Relaxed surfaces of FeSi2Al2W (Pmma)

Miller indices refer to the conventional cell with roughly a = 4.4 Å, b = 4.4 Å, c = 8.1 Å. A slab's termination, or an adsorbate's site, needn't be the most stable one. Unless it was free, the lattice is the bulk crystal's, which may come from another functional.

A (001) slab (8 Al, 4 Fe, 8 Si and 4 W atoms), relaxed in r2SCAN:
24
Lattice="4.4066 0 0 0 4.4065 0 0 0 29.4985" pbc="T T F"
Al 2.203 1.102 7.43
Al 0 3.305 7.434
W 2.203 3.305 8.762
Fe 0 1.102 8.981
Si 2.203 1.102 10.013
Si 0 3.305 10.032
Si 0 1.102 11.35
Si 2.203 3.305 11.38
Fe 0 3.305 12.485
W 2.203 1.102 12.564
Al 0 1.102 13.95
Al 2.203 3.305 14.011
Al 2.203 1.102 15.488
Al 0 3.305 15.548
W 2.203 3.305 16.934
Fe 0 1.102 17.014
Si 2.203 1.102 18.119
Si 0 3.305 18.149
Si 0 1.102 19.466
Si 2.203 3.305 19.485
Fe 0 3.305 20.517
W 2.203 1.102 20.736
Al 0 1.102 22.065
Al 2.203 3.305 22.069
